Relaxed structures from a DFT study of gaseous SiCl3(OPh); name: trichloro(phenoxy)silane

They can include metastable forms and fragments. An ion may have rearranged or come apart. Learned potentials proposed many of the starting structures.

The neutral form of SiCl3(OPh) (6 C, 3 Cl, 5 H, 1 O and 1 Si atoms, singlet), relaxed in ωB97X-D3(BJ):
16
pbc="F F F"
Si 2.68 0.865 0.309
Cl 4.58 0.204 0.4
Cl 2.474 2.166 -1.228
Cl 2.2 1.83 2.022
C -0.227 -0.283 -1.274
C -1.618 -0.288 -1.381
C -2.414 -0.423 -0.241
C -1.813 -0.555 1.013
C -0.422 -0.551 1.133
C 0.357 -0.412 -0.015
O 1.742 -0.438 0.095
H 0.412 -0.182 -2.154
H -2.083 -0.187 -2.365
H -3.503 -0.427 -0.329
H -2.43 -0.663 1.909
H 0.066 -0.656 2.105

The cation of SiCl3(OPh) (6 C, 3 Cl, 5 H, 1 O and 1 Si atoms, charge +1, doublet), relaxed in ωB97X-D3(BJ):
16
pbc="F F F"
Si 2.767 1.061 0.153
Cl 3.469 -0.482 -0.909
Cl 2.283 2.616 -1.007
Cl 3.93 1.553 1.683
C -0.076 -0.063 -0.993
C -1.298 -0.54 -1.387
C -2.284 -0.883 -0.418
C -2.029 -0.742 0.971
C -0.814 -0.267 1.392
C 0.189 0.083 0.415
O 1.316 0.528 0.881
H 0.69 0.205 -1.722
H -1.524 -0.66 -2.45
H -3.254 -1.262 -0.752
H -2.801 -1.012 1.696
H -0.565 -0.138 2.448

The anion of SiCl3(OPh) (6 C, 3 Cl, 5 H, 1 O and 1 Si atoms, charge -1, doublet), relaxed in ωB97X-D3(BJ):
16
pbc="F F F"
Si 3.015 -0.19 -0.326
Cl 2.316 1.479 -1.669
Cl 3.396 0.978 1.41
Cl 4.111 -2.038 0.295
C -0.084 0.803 0.564
C -1.418 1.209 0.612
C -2.435 0.41 0.08
C -2.098 -0.812 -0.509
C -0.767 -1.227 -0.565
C 0.251 -0.422 -0.031
O 1.513 -0.898 -0.074
H 0.708 1.43 0.974
H -1.664 2.171 1.073
H -3.478 0.738 0.121
H -2.88 -1.451 -0.933
H -0.486 -2.178 -1.024

The neutral form of SiCl2(OPh) (6 C, 2 Cl, 5 H, 1 O and 1 Si atoms, doublet), relaxed in ωB97X-D3(BJ):
15
pbc="F F F"
Si 2.488 0.739 -1.687
Cl 1.899 2.689 -1.45
Cl 4.511 0.59 -1.476
C 0.302 -0.564 1.265
C -1.011 -0.651 1.725
C -2.083 -0.423 0.858
C -1.833 -0.106 -0.478
C -0.522 -0.016 -0.951
C 0.539 -0.244 -0.073
O 1.853 -0.18 -0.49
H 1.154 -0.737 1.927
H -1.198 -0.9 2.773
H -3.11 -0.493 1.223
H -2.664 0.073 -1.166
H -0.325 0.223 -2

The cation of SiCl2(OPh) (6 C, 2 Cl, 5 H, 1 O and 1 Si atoms, charge +1, singlet), relaxed in ωB97X-D3(BJ):
15
pbc="F F F"
Si 2.66 0.924 -1.179
Cl 1.927 2.723 -1.325
Cl 4.471 0.553 -1.78
C 0.303 -0.559 1.245
C -1.009 -0.607 1.719
C -2.083 -0.393 0.85
C -1.855 -0.134 -0.503
C -0.55 -0.083 -0.998
C 0.49 -0.292 -0.103
O 1.837 -0.264 -0.592
H 1.157 -0.733 1.904
H -1.191 -0.817 2.776
H -3.106 -0.436 1.23
H -2.695 0.022 -1.184
H -0.356 0.096 -2.06

The anion of SiCl2(OPh) (6 C, 2 Cl, 5 H, 1 O and 1 Si atoms, charge -1, singlet), relaxed in ωB97X-D3(BJ):
15
pbc="F F F"
Si -3.094 0.77 1.181
Cl -3.189 1.714 -0.824
Cl -3.495 -1.309 0.511
C 0.948 0.467 1.174
C 2.093 0.081 0.479
C 1.991 -0.496 -0.791
C 0.72 -0.677 -1.347
C -0.434 -0.295 -0.662
C -0.331 0.284 0.614
O -1.388 0.677 1.346
H 1.012 0.921 2.166
H 3.077 0.232 0.936
H 2.888 -0.8 -1.339
H 0.62 -1.128 -2.34
H -1.419 -0.441 -1.103
